Relaxed structures: MgLa2

In MgLa2, one La atom in 18 was replaced by Sr or Y. All runs used one cell of 27 atoms, in which the atoms and the lattice relaxed.

MgLa2 (I4/mmm), relaxed in r2SCAN:
{"group": "I4/mmm", "cell": {"a": 4.022, "c": 12.363}, "sites": [["La", "4e", 0, 0, 0.3457], ["Mg", "2a", 0, 0, 0]]}

MgLa2 (I4/mmm), relaxed in HSE06:
{"group": "I4/mmm", "cell": {"a": 4.014, "c": 12.69}, "sites": [["La", "4e", 0, 0, 0.3498], ["Mg", "2a", 0, 0, 0]]}

Sr substituting for La in MgLa2 (I4/mmm), 1 in 18, relaxed in r2SCAN:
{"group": "I4mm", "cell": {"a": 12.112, "c": 12.458}, "sites": [["La", "2a", 0, 0, 0.3246], ["La", "8c", 0.1674, 0.1674, 0.516], ["La", "8c", 0.1742, 0.1742, 0.8164], ["La", "8d", 0, 0.3308, 0.3194], ["La", "8d", 0, 0.3372, 0.0136], ["Mg", "2a", 0, 0, 0.6729], ["Mg", "8c", 0.164, 0.164, 0.1637], ["Mg", "8d", 0, 0.3337, 0.6692], ["Sr", "2a", 0, 0, 0.0091]]}

Sr substituting for La in MgLa2 (I4/mmm), 1 in 18, relaxed in PBEsol:
{"group": "I4mm", "cell": {"a": 11.794, "c": 12.296}, "sites": [["La", "2a", 0, 0, 0.3263], ["La", "8c", 0.1659, 0.1659, 0.5132], ["La", "8c", 0.173, 0.173, 0.8211], ["La", "8d", 0, 0.3299, 0.3218], ["La", "8d", 0, 0.3381, 0.0094], ["Mg", "2a", 0, 0, 0.6742], ["Mg", "8c", 0.1655, 0.1655, 0.163], ["Mg", "8d", 0, 0.3337, 0.6693], ["Sr", "2a", 0, 0, 0.0084]]}

Sr substituting for La in MgLa2 (I4/mmm), 1 in 18, relaxed in HSE06:
{"group": "I4mm", "cell": {"a": 12.06, "c": 12.86}, "sites": [["La", "2a", 0, 0, 0.3195], ["La", "8c", 0.1679, 0.1679, 0.5177], ["La", "8c", 0.1729, 0.1729, 0.8121], ["La", "8d", 0, 0.3333, 0.3173], ["La", "8d", 0, 0.3361, 0.0184], ["Mg", "2a", 0, 0, 0.6698], ["Mg", "8c", 0.1644, 0.1644, 0.1663], ["Mg", "8d", 0, 0.3331, 0.6677], ["Sr", "2a", 0, 0, 0.0125]]}

Y substituting for La in MgLa2 (I4/mmm), 1 in 18, relaxed in r2SCAN:
{"group": "I4mm", "cell": {"a": 12.015, "c": 12.391}, "sites": [["La", "2a", 0, 0, 0.323], ["La", "8c", 0.1661, 0.1661, 0.8221], ["La", "8c", 0.1663, 0.1663, 0.5131], ["La", "8d", 0, 0.3307, 0.3214], ["La", "8d", 0, 0.3308, 0.0097], ["Mg", "2a", 0, 0, 0.6672], ["Mg", "8c", 0.1647, 0.1647, 0.1643], ["Mg", "8d", 0, 0.3354, 0.6668], ["Y", "2a", 0, 0, 0.0199]]}

Y substituting for La in MgLa2 (I4/mmm), 1 in 18, relaxed in PBEsol:
{"group": "I4mm", "cell": {"a": 11.693, "c": 12.29}, "sites": [["La", "2a", 0, 0, 0.3222], ["La", "8c", 0.1656, 0.1656, 0.5099], ["La", "8c", 0.1659, 0.1659, 0.825], ["La", "8d", 0, 0.3316, 0.3235], ["La", "8d", 0, 0.3321, 0.0083], ["Mg", "2a", 0, 0, 0.6681], ["Mg", "8c", 0.166, 0.166, 0.1643], ["Mg", "8d", 0, 0.3341, 0.6669], ["Y", "2a", 0, 0, 0.0176]]}

Y substituting for La in MgLa2 (I4/mmm), 1 in 18, relaxed in HSE06:
{"group": "I4mm", "cell": {"a": 11.97, "c": 12.781}, "sites": [["La", "2a", 0, 0, 0.3184], ["La", "8c", 0.1662, 0.1662, 0.818], ["La", "8c", 0.1669, 0.1669, 0.5159], ["La", "8d", 0, 0.3297, 0.0154], ["La", "8d", 0, 0.3317, 0.3178], ["Mg", "2a", 0, 0, 0.6657], ["Mg", "8c", 0.1643, 0.1643, 0.1653], ["Mg", "8d", 0, 0.3348, 0.6664], ["Y", "2a", 0, 0, 0.0204]]}
